Relaxed structures from a DFT study of these cases:
- trimethylaluminium adsorbed on a full inhibitor layer of bis(dimethylamino)dimethylsilane (bound by SiMe2(NMe2)2 + H* → SiC4H12N* + C2H7N; 1.8 per nm²) on amorphous Al2O3 with 7.2 OH per nm²
- the reaction O-H* + AlMe3 → O-AlMe2* + CH4 (AlMe3 = trimethylaluminium) at a full inhibitor layer of bis(dimethylamino)dimethylsilane (bound by SiMe2(NMe2)2 + H* → SiC4H12N* + C2H7N; 1.8 per nm²) on amorphous Al2O3 with 7.2 OH per nm²
- the reaction AlMe3 → AlMe2* + Me* (AlMe3 = trimethylaluminium) at a full inhibitor layer of bis(dimethylamino)dimethylsilane (bound by SiMe2(NMe2)2 + H* → SiC4H12N* + C2H7N; 1.8 per nm²) on amorphous Al2O3 with 7.2 OH per nm²
- the reaction O-[C4H12NSi]* + AlMe3 → O-AlMe2* + [C4H12NSi]Me (AlMe3 = trimethylaluminium) at a full inhibitor layer of bis(dimethylamino)dimethylsilane (bound by SiMe2(NMe2)2 + H* → SiC4H12N* + C2H7N; 1.8 per nm²) on amorphous Al2O3 with 7.2 OH per nm²
- trimethylaluminium adsorbed on a full inhibitor layer of bis(dimethylamino)dimethylsilane (bound by SiMe2(NMe2)2 + H* → SiC4H12N* + C2H7N; 1.8 per nm²), less one molecule per cell, on amorphous Al2O3 with 7.2 OH per nm²
- the reaction AlMe3 → AlMe2* + Me* (AlMe3 = trimethylaluminium) at a full inhibitor layer of bis(dimethylamino)dimethylsilane (bound by SiMe2(NMe2)2 + H* → SiC4H12N* + C2H7N; 1.8 per nm²), less one molecule per cell, on amorphous Al2O3 with 7.2 OH per nm²
- the reaction O-H* + AlMe3 → O-AlMe2* + CH4 (AlMe3 = trimethylaluminium) at a full inhibitor layer of bis(dimethylamino)dimethylsilane (bound by SiMe2(NMe2)2 + H* → SiC4H12N* + C2H7N; 1.8 per nm²), less one molecule per cell, on amorphous Al2O3 with 7.2 OH per nm²
- the reaction O-[C4H12NSi]* + AlMe3 → O-AlMe2* + [C4H12NSi]Me (AlMe3 = trimethylaluminium) at a full inhibitor layer of bis(dimethylamino)dimethylsilane (bound by SiMe2(NMe2)2 + H* → SiC4H12N* + C2H7N; 1.8 per nm²), less one molecule per cell, on amorphous Al2O3 with 7.2 OH per nm²

They can include metastable forms and reference structures, such as a clean host or a free molecule. Learned potentials proposed many of the starting structures, and made any amorphous part.

A slab (Al37C6H30NO61Si), relaxed in r2SCAN+rVV10 with the first 52 atoms held:
136
Lattice="10.3634 0 0 -0.0736 10.699 0 0 0 30" pbc="T T F"
H 0.559 4.656 6
H 9.607 0.713 6.199
H 5.632 10.403 6.731
O 0.467 5.129 6.829
O 9.748 10.666 6.761
H 9.216 6.821 7.071
O 5.081 10.394 7.52
H 5.85 3.325 7.611
H 1.074 0.032 7.696
O 8.667 6.339 7.703
O 9.895 2.857 7.856
O 7.309 9.059 7.923
O 7.394 1.112 8.008
O 5.21 2.731 8.013
O 2.407 3.369 8.13
Al 9.449 4.684 8.081
Al 1.776 5.05 8.104
O 2.843 6.349 8.106
Al 8.641 10.293 8.097
O 1.708 0.529 8.281
Al 1.059 2.227 8.485
Al 5.694 1.061 8.626
O 7.882 4.029 8.639
O 9.609 8.793 8.656
Al 8.473 2.212 8.85
Al 5.698 9.097 8.78
Al 8.071 7.672 8.858
O 3.776 9.044 9.201
Al 3.864 3.176 9.336
O 0.419 4.942 9.326
O 9.387 0.712 9.424
Al 3.141 7.388 9.432
O 4.031 1.361 9.509
O 6.329 7.542 9.528
Al 2.936 10.63 9.5
O 5.972 10.427 9.972
Al 6.879 4.149 10.114
O 0.801 2.328 10.245
O 5.134 4.168 10.174
Al 10.305 8.272 10.16
O 1.593 7.613 10.329
O 9.011 7.104 10.36
O 7.605 2.534 10.503
O 2.728 4.054 10.619
Al 0.226 0.58 10.739
O 4.096 6.629 10.674
Al 0.954 4.024 10.781
O 1.936 10.629 10.955
O 7.274 5.504 11.122
Al 5.875 6.843 11.183
O 9.971 9.604 11.252
Al 4.009 4.947 11.604
Al 5.899 10.122 11.642
Al 8.891 5.93 11.705
O 10.055 4.548 11.946
Al 8.028 1.815 12.082
Al 1.988 7.264 12.091
O 9.75 1.319 12.203
O 6.377 8.449 12.188
O 4.398 10.528 12.499
O 6.894 0.563 12.571
O 2.504 5.666 12.611
O 5.226 5.979 12.622
O 0.268 7.425 12.669
Al 2.565 10.417 12.677
O 4.531 3.567 12.75
Al 10.096 9.128 12.901
O 2.743 8.532 13.074
O 7.668 3.136 13.167
O 2.319 1.437 13.293
O 8.607 5.91 13.519
O 0.895 10.224 13.534
Al 0.405 1.208 13.7
Al 3.511 2.587 13.815
Al 6.036 3.336 13.756
Al 9.639 4.324 13.809
Al 7.057 8.506 13.874
Al 5.349 0.246 14.043
O 8.808 8.637 13.962
O 0.313 2.908 14.301
Al 2.25 5.324 14.343
Al 5.153 6.119 14.325
O 5.099 1.926 14.478
O 0.531 5.488 14.524
Al 9.949 7.019 14.456
H 1.241 3.233 14.635
O 2.642 3.714 14.797
O 6.498 7.137 14.79
O 6.61 9.998 14.782
O 9.389 0.922 14.893
O 6.063 4.698 14.902
Al 2.772 8.469 14.919
O 3.817 10.091 14.898
O 3.518 6.497 14.992
Al 7.649 5.613 15.131
O 0.951 8.053 15.172
O 8.636 4.083 15.362
Al 8.1 10.581 15.641
Al 9.154 2.461 15.915
O 8.866 6.723 15.939
H 3.813 10.169 15.869
H 0.83 8.236 16.116
H 8.604 7.581 16.355
O 7.724 1.4 16.596
O 3.053 8.443 16.641
O 8.554 9.298 16.725
H 4.737 1.473 17.034
Al 3.498 6.82 17.03
H 1.149 5.633 17.141
O 10.237 2.527 17.245
H 0.429 3.298 17.378
H 5.77 5.599 17.353
H 6.013 7.355 17.42
H 2.469 4.508 17.496
H 5.071 10.489 17.456
C 2.124 5.539 17.633
H 8.338 9.564 17.636
C 5.333 6.543 17.696
C 5.189 0.831 17.794
Si 6.942 1.369 18.084
H 6.596 3.801 18.115
H 4.578 0.901 18.696
H 1.942 5.669 18.706
C 7.084 3.081 18.775
H 5.328 6.48 18.79
H 9.593 1.141 18.917
H 8.132 3.373 18.877
N 7.728 0.158 19.045
H 5.964 9.664 19.449
C 9.058 0.457 19.578
H 9.571 10.234 19.66
H 6.607 3.158 19.754
C 6.913 9.944 19.904
H 7.491 9.025 20.057
H 9.002 0.907 20.579
H 6.711 10.372 20.896

A slab (Al37C7H34NO61Si), relaxed in r2SCAN+rVV10 with the first 52 atoms held:
141
Lattice="10.3634 0 0 -0.0736 10.699 0 0 0 27.5" pbc="T T F"
H 0.559 4.656 6
H 9.607 0.713 6.199
H 5.632 10.403 6.731
O 0.467 5.129 6.829
O 9.748 10.666 6.761
H 9.216 6.821 7.071
O 5.081 10.394 7.52
H 5.85 3.325 7.611
H 1.074 0.032 7.696
O 8.667 6.339 7.703
O 9.895 2.857 7.856
O 7.309 9.059 7.923
O 7.394 1.112 8.008
O 5.21 2.731 8.013
O 2.407 3.369 8.13
Al 9.449 4.684 8.081
Al 1.776 5.05 8.104
O 2.843 6.349 8.106
Al 8.641 10.293 8.097
O 1.708 0.529 8.281
Al 1.059 2.227 8.485
Al 5.694 1.061 8.626
O 7.882 4.029 8.639
O 9.609 8.793 8.656
Al 8.473 2.212 8.85
Al 5.698 9.097 8.78
Al 8.071 7.672 8.858
O 3.776 9.044 9.201
Al 3.864 3.176 9.336
O 0.419 4.942 9.326
O 9.387 0.712 9.424
Al 3.141 7.388 9.432
O 4.031 1.361 9.509
O 6.329 7.542 9.528
Al 2.936 10.63 9.5
O 5.972 10.427 9.972
Al 6.879 4.149 10.114
O 0.801 2.328 10.245
O 5.134 4.168 10.174
Al 10.305 8.272 10.16
O 1.593 7.613 10.329
O 9.011 7.104 10.36
O 7.605 2.534 10.503
O 2.728 4.054 10.619
Al 0.226 0.58 10.739
O 4.096 6.629 10.674
Al 0.954 4.024 10.781
O 1.936 10.629 10.955
O 7.274 5.504 11.122
Al 5.875 6.843 11.183
O 9.971 9.604 11.252
Al 4.009 4.947 11.604
Al 5.884 10.125 11.644
Al 8.893 5.931 11.704
O 10.065 4.548 11.959
Al 8.008 1.804 12.085
Al 1.987 7.278 12.082
O 9.737 1.323 12.201
O 6.354 8.446 12.193
O 4.381 10.548 12.5
O 6.91 0.526 12.571
O 2.469 5.649 12.564
O 5.236 5.964 12.615
O 0.269 7.429 12.668
Al 2.546 10.384 12.697
O 4.491 3.591 12.804
Al 10.088 9.135 12.901
O 2.739 8.527 13.072
O 7.604 3.089 13.194
O 2.285 1.44 13.305
O 8.621 5.926 13.51
O 0.881 10.231 13.528
Al 0.374 1.215 13.71
Al 3.499 2.546 13.788
Al 6.005 3.328 13.81
Al 9.698 4.351 13.824
Al 7.058 8.517 13.868
O 8.805 8.618 13.953
Al 5.291 0.194 14.078
Al 2.256 5.415 14.299
Al 5.138 6.151 14.317
O 0.203 2.877 14.388
O 5.04 1.896 14.502
Al 9.945 7.044 14.455
O 0.552 5.51 14.556
H 1.608 3.345 14.799
O 2.569 3.719 14.791
O 6.491 7.151 14.8
O 6.589 9.988 14.797
O 9.4 0.825 14.926
O 6.03 4.719 14.924
O 3.502 6.563 14.867
O 3.818 9.993 14.928
Al 2.835 8.355 14.967
Al 7.641 5.636 15.101
O 0.974 8.036 15.169
O 8.631 4.153 15.339
Al 9.176 2.496 15.701
Al 8.022 10.626 15.69
O 8.854 6.749 15.938
H 3.799 10.35 15.906
H 0.912 8.11 16.133
H 8.571 7.597 16.349
O 7.667 1.574 16.366
H 2.517 1.708 16.707
O 2.857 8.375 16.747
O 8.404 9.35 16.795
H 1.668 0.158 16.862
H 7.153 1.87 17.124
O 10.108 2.611 17.235
H 0.406 3.31 17.236
C 2.412 0.81 17.328
N 3.701 0.123 17.434
H 4.844 1.889 17.366
H 5.928 8.707 17.447
H 8.713 9.564 17.681
C 4.71 1.009 18.006
Si 3.537 9.128 17.995
H 5.662 0.483 18.09
H 7.466 3.961 18.068
H 2.023 1.128 18.303
C 5.272 8.542 18.307
H 5.242 7.464 18.492
H 9.993 10.681 18.658
C 7.614 3.314 18.943
H 4.432 1.367 19.006
Al 9.426 2.468 19.014
H 6.768 2.615 18.979
H 5.738 9.003 19.182
H 8.39 0.068 19.256
H 1.457 9.321 19.336
C 9.394 0.503 19.351
C 2.484 8.997 19.519
H 0.493 4.553 19.626
H 7.473 3.965 19.813
H 1.445 3.096 19.89
H 2.444 7.962 19.868
C 0.436 3.515 19.977
H 2.882 9.603 20.336
H 9.741 0.245 20.357
H 0.227 3.575 21.051

A slab (Al37C7H34NO61Si), relaxed in r2SCAN+rVV10 with the first 52 atoms held:
141
Lattice="10.3634 0 0 -0.0736 10.699 0 0 0 27.5" pbc="T T F"
H 0.559 4.656 6
H 9.607 0.713 6.199
H 5.632 10.403 6.731
O 0.467 5.129 6.829
O 9.748 10.666 6.761
H 9.216 6.821 7.071
O 5.081 10.394 7.52
H 5.85 3.325 7.611
H 1.074 0.032 7.696
O 8.667 6.339 7.703
O 9.895 2.857 7.856
O 7.309 9.059 7.923
O 7.394 1.112 8.008
O 5.21 2.731 8.013
O 2.407 3.369 8.13
Al 9.449 4.684 8.081
Al 1.776 5.05 8.104
O 2.843 6.349 8.106
Al 8.641 10.293 8.097
O 1.708 0.529 8.281
Al 1.059 2.227 8.485
Al 5.694 1.061 8.626
O 7.882 4.029 8.639
O 9.609 8.793 8.656
Al 8.473 2.212 8.85
Al 5.698 9.097 8.78
Al 8.071 7.672 8.858
O 3.776 9.044 9.201
Al 3.864 3.176 9.336
O 0.419 4.942 9.326
O 9.387 0.712 9.424
Al 3.141 7.388 9.432
O 4.031 1.361 9.509
O 6.329 7.542 9.528
Al 2.936 10.63 9.5
O 5.972 10.427 9.972
Al 6.879 4.149 10.114
O 0.801 2.328 10.245
O 5.134 4.168 10.174
Al 10.305 8.272 10.16
O 1.593 7.613 10.329
O 9.011 7.104 10.36
O 7.605 2.534 10.503
O 2.728 4.054 10.619
Al 0.226 0.58 10.739
O 4.096 6.629 10.674
Al 0.954 4.024 10.781
O 1.936 10.629 10.955
O 7.274 5.504 11.122
Al 5.875 6.843 11.183
O 9.971 9.604 11.252
Al 4.009 4.947 11.604
Al 5.884 10.121 11.641
Al 8.892 5.931 11.703
O 10.065 4.553 11.954
Al 8.007 1.806 12.087
Al 1.991 7.279 12.085
O 9.731 1.309 12.205
O 6.362 8.447 12.191
O 4.383 10.548 12.492
O 6.897 0.534 12.576
O 2.475 5.651 12.571
O 5.238 5.966 12.616
O 0.276 7.438 12.672
Al 2.551 10.384 12.694
O 4.494 3.593 12.805
Al 10.091 9.141 12.899
O 2.748 8.53 13.071
O 7.608 3.089 13.198
O 2.29 1.44 13.305
O 8.623 5.931 13.509
O 0.891 10.229 13.529
Al 0.384 1.215 13.709
Al 3.5 2.55 13.788
Al 6.009 3.329 13.813
Al 9.709 4.361 13.823
Al 7.066 8.513 13.867
O 8.813 8.627 13.958
Al 5.312 0.205 14.059
Al 2.261 5.42 14.311
Al 5.144 6.151 14.318
O 0.192 2.876 14.359
O 5.041 1.899 14.5
O 0.556 5.518 14.546
Al 9.956 7.052 14.454
O 2.582 3.723 14.8
O 6.495 7.152 14.801
O 6.599 9.985 14.791
H 1.633 3.357 14.855
O 6.04 4.72 14.925
O 3.511 6.567 14.869
O 3.844 9.995 14.919
O 9.447 0.811 14.969
Al 2.849 8.358 14.963
Al 7.648 5.638 15.106
O 0.992 8.025 15.186
O 8.655 4.17 15.35
Al 9.194 2.51 15.687
Al 8.012 10.653 15.679
O 8.852 6.768 15.928
H 3.852 10.333 15.888
H 0.966 8.013 16.156
O 7.617 1.62 16.26
H 8.563 7.6 16.354
H 2.658 1.761 16.747
O 2.885 8.401 16.739
H 1.777 0.218 16.832
O 8.352 9.421 16.849
H 7.046 1.943 16.961
O 10.132 2.574 17.211
C 2.515 0.849 17.341
H 0.194 5.72 17.443
N 3.779 0.124 17.468
H 0.242 1.783 17.478
H 4.93 1.883 17.465
H 5.941 8.657 17.556
H 8.771 9.592 17.692
H 7.356 4.116 17.776
Si 3.544 9.127 18.01
H 5.747 0.441 18.125
C 4.799 0.978 18.07
H 2.113 1.155 18.318
C 0.412 5.324 18.44
C 5.248 8.492 18.386
H 1.496 5.17 18.505
H 5.185 7.412 18.551
C 7.777 3.765 18.728
Al 9.773 3.649 18.754
H 7.312 2.795 18.957
H 4.532 1.302 19.085
H 0.163 6.114 19.158
H 5.684 8.932 19.285
H 1.413 9.375 19.253
H 7.4 4.454 19.492
C 2.42 9.022 19.487
H 2.329 7.985 19.818
H 10.126 1.406 20.075
C 0.113 2.443 20.168
H 1.208 2.408 20.202
H 2.791 9.612 20.328
H 10.161 2.769 21.165

A slab (Al36C4H25NO61Si), relaxed in r2SCAN+rVV10 with the first 52 atoms held:
128
Lattice="10.3634 0 0 -0.0736 10.699 0 0 0 27.5" pbc="T T F"
H 0.559 4.656 6
H 9.607 0.713 6.199
H 5.632 10.403 6.731
O 0.467 5.129 6.829
O 9.748 10.666 6.761
H 9.216 6.821 7.071
O 5.081 10.394 7.52
H 5.85 3.325 7.611
H 1.074 0.032 7.696
O 8.667 6.339 7.703
O 9.895 2.857 7.856
O 7.309 9.059 7.923
O 7.394 1.112 8.008
O 5.21 2.731 8.013
O 2.407 3.369 8.13
Al 9.449 4.684 8.081
Al 1.776 5.05 8.104
O 2.843 6.349 8.106
Al 8.641 10.293 8.097
O 1.708 0.529 8.281
Al 1.059 2.227 8.485
Al 5.694 1.061 8.626
O 7.882 4.029 8.639
O 9.609 8.793 8.656
Al 8.473 2.212 8.85
Al 5.698 9.097 8.78
Al 8.071 7.672 8.858
O 3.776 9.044 9.201
Al 3.864 3.176 9.336
O 0.419 4.942 9.326
O 9.387 0.712 9.424
Al 3.141 7.388 9.432
O 4.031 1.361 9.509
O 6.329 7.542 9.528
Al 2.936 10.63 9.5
O 5.972 10.427 9.972
Al 6.879 4.149 10.114
O 0.801 2.328 10.245
O 5.134 4.168 10.174
Al 10.305 8.272 10.16
O 1.593 7.613 10.329
O 9.011 7.104 10.36
O 7.605 2.534 10.503
O 2.728 4.054 10.619
Al 0.226 0.58 10.739
O 4.096 6.629 10.674
Al 0.954 4.024 10.781
O 1.936 10.629 10.955
O 7.274 5.504 11.122
Al 5.875 6.843 11.183
O 9.971 9.604 11.252
Al 4.009 4.947 11.604
Al 5.873 10.119 11.641
Al 8.894 5.929 11.706
O 10.069 4.554 11.957
Al 8.002 1.816 12.093
Al 1.993 7.275 12.08
O 9.724 1.314 12.204
O 6.361 8.455 12.199
O 4.377 10.546 12.504
O 6.865 0.553 12.586
O 2.476 5.647 12.565
O 5.236 5.972 12.618
O 0.285 7.43 12.669
Al 2.544 10.399 12.685
O 4.49 3.6 12.81
Al 10.104 9.134 12.899
O 2.739 8.533 13.072
O 7.597 3.115 13.178
O 2.301 1.44 13.306
O 8.628 5.926 13.512
O 0.887 10.243 13.522
Al 0.374 1.229 13.716
Al 3.505 2.55 13.8
Al 6.008 3.345 13.812
Al 9.706 4.352 13.832
Al 7.073 8.522 13.879
O 8.82 8.606 13.937
Al 5.368 0.236 14.036
Al 2.26 5.395 14.297
Al 5.143 6.161 14.32
O 0.229 2.895 14.36
O 5.056 1.911 14.503
Al 9.957 7.056 14.46
O 0.562 5.531 14.557
H 1.613 3.339 14.827
O 2.579 3.714 14.806
O 6.499 7.155 14.803
O 6.626 10.001 14.803
O 6.034 4.73 14.933
O 3.495 6.559 14.867
Al 2.835 8.342 14.942
O 3.906 9.972 14.913
O 9.435 0.848 14.954
Al 7.654 5.631 15.096
O 0.973 8.076 15.2
O 8.649 4.154 15.351
Al 8.048 10.656 15.694
Al 9.259 2.518 15.79
O 8.855 6.756 15.943
H 3.939 10.043 15.881
H 0.754 8.379 16.109
O 7.642 1.591 16.336
H 8.538 7.608 16.32
O 3.082 8.51 16.701
O 8.457 9.375 16.786
H 7.109 1.833 17.093
H 9.353 9.354 17.145
H 1.102 5.956 17.211
O 10.175 2.513 17.257
H 0.213 3.331 17.549
H 1.658 10.665 17.492
H 2.792 5.571 17.58
C 1.918 6.136 17.917
Si 2.35 7.952 18.024
N 0.816 8.84 18.138
H 0.13 0.132 18.193
C 1.003 10.293 18.281
H 1.62 5.728 18.886
H 10.048 7.283 19.001
C 10.278 8.334 19.182
H 9.336 8.888 19.174
H 1.441 10.563 19.253
H 4.334 7.687 19.457
C 3.419 8.282 19.515
H 3.715 9.332 19.567
H 0.346 8.432 20.189
H 2.918 8.025 20.451

A slab (Al37C7H34NO61Si), relaxed in r2SCAN+rVV10 with the first 52 atoms held:
141
Lattice="10.3634 0 0 -0.0736 10.699 0 0 0 27.5" pbc="T T F"
H 0.559 4.656 6
H 9.607 0.713 6.199
H 5.632 10.403 6.731
O 0.467 5.129 6.829
O 9.748 10.666 6.761
H 9.216 6.821 7.071
O 5.081 10.394 7.52
H 5.85 3.325 7.611
H 1.074 0.032 7.696
O 8.667 6.339 7.703
O 9.895 2.857 7.856
O 7.309 9.059 7.923
O 7.394 1.112 8.008
O 5.21 2.731 8.013
O 2.407 3.369 8.13
Al 9.449 4.684 8.081
Al 1.776 5.05 8.104
O 2.843 6.349 8.106
Al 8.641 10.293 8.097
O 1.708 0.529 8.281
Al 1.059 2.227 8.485
Al 5.694 1.061 8.626
O 7.882 4.029 8.639
O 9.609 8.793 8.656
Al 8.473 2.212 8.85
Al 5.698 9.097 8.78
Al 8.071 7.672 8.858
O 3.776 9.044 9.201
Al 3.864 3.176 9.336
O 0.419 4.942 9.326
O 9.387 0.712 9.424
Al 3.141 7.388 9.432
O 4.031 1.361 9.509
O 6.329 7.542 9.528
Al 2.936 10.63 9.5
O 5.972 10.427 9.972
Al 6.879 4.149 10.114
O 0.801 2.328 10.245
O 5.134 4.168 10.174
Al 10.305 8.272 10.16
O 1.593 7.613 10.329
O 9.011 7.104 10.36
O 7.605 2.534 10.503
O 2.728 4.054 10.619
Al 0.226 0.58 10.739
O 4.096 6.629 10.674
Al 0.954 4.024 10.781
O 1.936 10.629 10.955
O 7.274 5.504 11.122
Al 5.875 6.843 11.183
O 9.971 9.604 11.252
Al 4.009 4.947 11.604
Al 5.867 10.112 11.641
Al 8.894 5.932 11.709
O 10.072 4.547 11.965
Al 7.997 1.799 12.089
Al 1.995 7.275 12.08
O 9.727 1.321 12.2
O 6.352 8.451 12.202
O 4.37 10.548 12.503
O 6.87 0.534 12.58
O 2.473 5.645 12.563
O 5.234 5.969 12.614
O 0.288 7.425 12.667
Al 2.54 10.393 12.687
O 4.483 3.599 12.803
Al 10.098 9.128 12.899
O 2.74 8.53 13.074
O 7.593 3.072 13.205
O 2.279 1.446 13.302
O 8.628 5.924 13.51
O 0.887 10.233 13.522
Al 0.366 1.213 13.713
Al 3.498 2.546 13.786
Al 5.998 3.34 13.815
Al 9.714 4.364 13.836
Al 7.07 8.533 13.887
O 8.815 8.584 13.922
Al 5.348 0.229 14.045
Al 2.263 5.401 14.296
Al 5.14 6.166 14.316
O 0.191 2.871 14.412
O 5.042 1.909 14.49
Al 9.948 7.056 14.459
O 0.564 5.526 14.563
H 1.626 3.341 14.849
O 2.577 3.714 14.803
O 6.494 7.159 14.802
O 6.603 10.004 14.812
O 9.404 0.804 14.921
O 6.024 4.732 14.918
O 3.494 6.56 14.865
O 3.864 9.992 14.914
Al 2.829 8.344 14.951
Al 7.637 5.639 15.105
O 0.969 8.069 15.204
O 8.632 4.162 15.325
Al 9.112 2.475 15.652
Al 7.988 10.69 15.751
O 8.852 6.751 15.943
H 3.891 10.107 15.878
H 0.753 8.337 16.128
H 8.534 7.606 16.318
O 7.642 1.584 16.449
O 3.083 8.493 16.707
O 8.435 9.349 16.76
H 5.055 1.564 17.066
H 9.326 9.329 17.129
H 1.164 5.889 17.156
O 9.702 2.596 17.387
H 1.601 10.589 17.494
H 10.198 3.376 17.648
H 2.854 5.521 17.564
H 6.225 4.114 17.67
H 4.485 0.052 17.837
C 4.509 1.141 17.908
H 3.492 1.532 17.919
C 1.963 6.07 17.883
Si 2.364 7.893 18.02
Al 7.951 2.27 18.097
H 7.766 4.855 18.09
N 0.806 8.745 18.128
H 0.071 0.005 18.233
C 7.089 4.028 18.338
C 0.965 10.197 18.289
H 5.008 1.415 18.836
H 1.65 5.654 18.844
H 10.043 7.16 18.942
C 10.257 8.208 19.148
H 9.309 8.751 19.137
H 7.701 10.633 19.18
H 1.413 10.469 19.257
H 6.726 4.213 19.353
H 4.361 7.673 19.434
C 7.98 0.945 19.545
C 3.412 8.207 19.526
H 3.645 9.267 19.647
H 8.946 0.907 20.06
H 0.307 8.294 20.164
H 7.231 1.169 20.311
H 2.927 7.861 20.442

A slab (Al37C6H30NO61Si), relaxed in r2SCAN+rVV10 with the first 52 atoms held:
136
Lattice="10.3634 0 0 -0.0736 10.699 0 0 0 27.5" pbc="T T F"
H 0.559 4.656 6
H 9.607 0.713 6.199
H 5.632 10.403 6.731
O 0.467 5.129 6.829
O 9.748 10.666 6.761
H 9.216 6.821 7.071
O 5.081 10.394 7.52
H 5.85 3.325 7.611
H 1.074 0.032 7.696
O 8.667 6.339 7.703
O 9.895 2.857 7.856
O 7.309 9.059 7.923
O 7.394 1.112 8.008
O 5.21 2.731 8.013
O 2.407 3.369 8.13
Al 9.449 4.684 8.081
Al 1.776 5.05 8.104
O 2.843 6.349 8.106
Al 8.641 10.293 8.097
O 1.708 0.529 8.281
Al 1.059 2.227 8.485
Al 5.694 1.061 8.626
O 7.882 4.029 8.639
O 9.609 8.793 8.656
Al 8.473 2.212 8.85
Al 5.698 9.097 8.78
Al 8.071 7.672 8.858
O 3.776 9.044 9.201
Al 3.864 3.176 9.336
O 0.419 4.942 9.326
O 9.387 0.712 9.424
Al 3.141 7.388 9.432
O 4.031 1.361 9.509
O 6.329 7.542 9.528
Al 2.936 10.63 9.5
O 5.972 10.427 9.972
Al 6.879 4.149 10.114
O 0.801 2.328 10.245
O 5.134 4.168 10.174
Al 10.305 8.272 10.16
O 1.593 7.613 10.329
O 9.011 7.104 10.36
O 7.605 2.534 10.503
O 2.728 4.054 10.619
Al 0.226 0.58 10.739
O 4.096 6.629 10.674
Al 0.954 4.024 10.781
O 1.936 10.629 10.955
O 7.274 5.504 11.122
Al 5.875 6.843 11.183
O 9.971 9.604 11.252
Al 4.009 4.947 11.604
Al 5.864 10.113 11.642
Al 8.895 5.932 11.709
O 10.072 4.548 11.965
Al 7.995 1.799 12.09
Al 1.996 7.275 12.079
O 9.726 1.32 12.2
O 6.352 8.453 12.204
O 4.37 10.55 12.509
O 6.868 0.532 12.582
O 2.474 5.646 12.562
O 5.234 5.969 12.614
O 0.289 7.424 12.666
Al 2.539 10.394 12.684
O 4.484 3.599 12.807
Al 10.101 9.128 12.898
O 2.74 8.531 13.072
O 7.589 3.07 13.207
O 2.282 1.443 13.306
O 8.63 5.925 13.51
O 0.888 10.234 13.521
Al 0.368 1.214 13.711
Al 3.5 2.544 13.789
Al 5.997 3.339 13.822
Al 9.718 4.367 13.834
Al 7.073 8.537 13.888
O 8.818 8.583 13.922
Al 5.358 0.23 14.049
Al 2.265 5.4 14.295
Al 5.143 6.167 14.315
O 0.195 2.874 14.407
O 5.041 1.907 14.498
Al 9.949 7.057 14.457
O 0.566 5.528 14.561
H 1.624 3.341 14.845
O 2.577 3.713 14.802
O 6.497 7.162 14.802
O 6.617 10.009 14.819
O 9.407 0.808 14.919
O 6.027 4.735 14.921
O 3.496 6.559 14.863
Al 2.832 8.34 14.947
O 3.895 9.969 14.924
Al 7.64 5.64 15.104
O 0.971 8.071 15.2
O 8.636 4.163 15.323
Al 9.118 2.477 15.651
Al 8 10.694 15.761
O 8.856 6.751 15.943
H 3.943 10.034 15.893
H 0.758 8.354 16.118
H 8.544 7.608 16.321
O 7.658 1.585 16.467
O 3.077 8.49 16.706
O 8.461 9.351 16.764
H 1.129 5.887 17.147
H 9.348 9.342 17.143
O 9.735 2.596 17.375
H 2.83 5.502 17.488
H 10.237 3.375 17.627
H 1.713 10.581 17.729
H 6.226 4.109 17.79
C 1.954 6.049 17.848
H 7.801 4.856 18.04
Si 2.369 7.867 18.015
Al 7.995 2.276 18.108
N 0.818 8.723 18.162
H 0.122 0 18.315
C 7.151 4.036 18.373
C 0.992 10.158 18.431
H 1.673 5.615 18.812
H 10.014 7.103 18.842
C 10.245 8.129 19.128
H 9.308 8.69 19.143
H 7.932 10.627 19.188
H 6.888 4.248 19.413
H 4.343 7.533 19.433
C 3.443 8.149 19.507
H 1.349 10.348 19.454
C 8.034 0.958 19.556
H 3.767 9.189 19.579
H 7.182 1.082 20.23
H 8.933 1.053 20.175
H 0.281 8.132 20.152
H 2.938 7.885 20.439
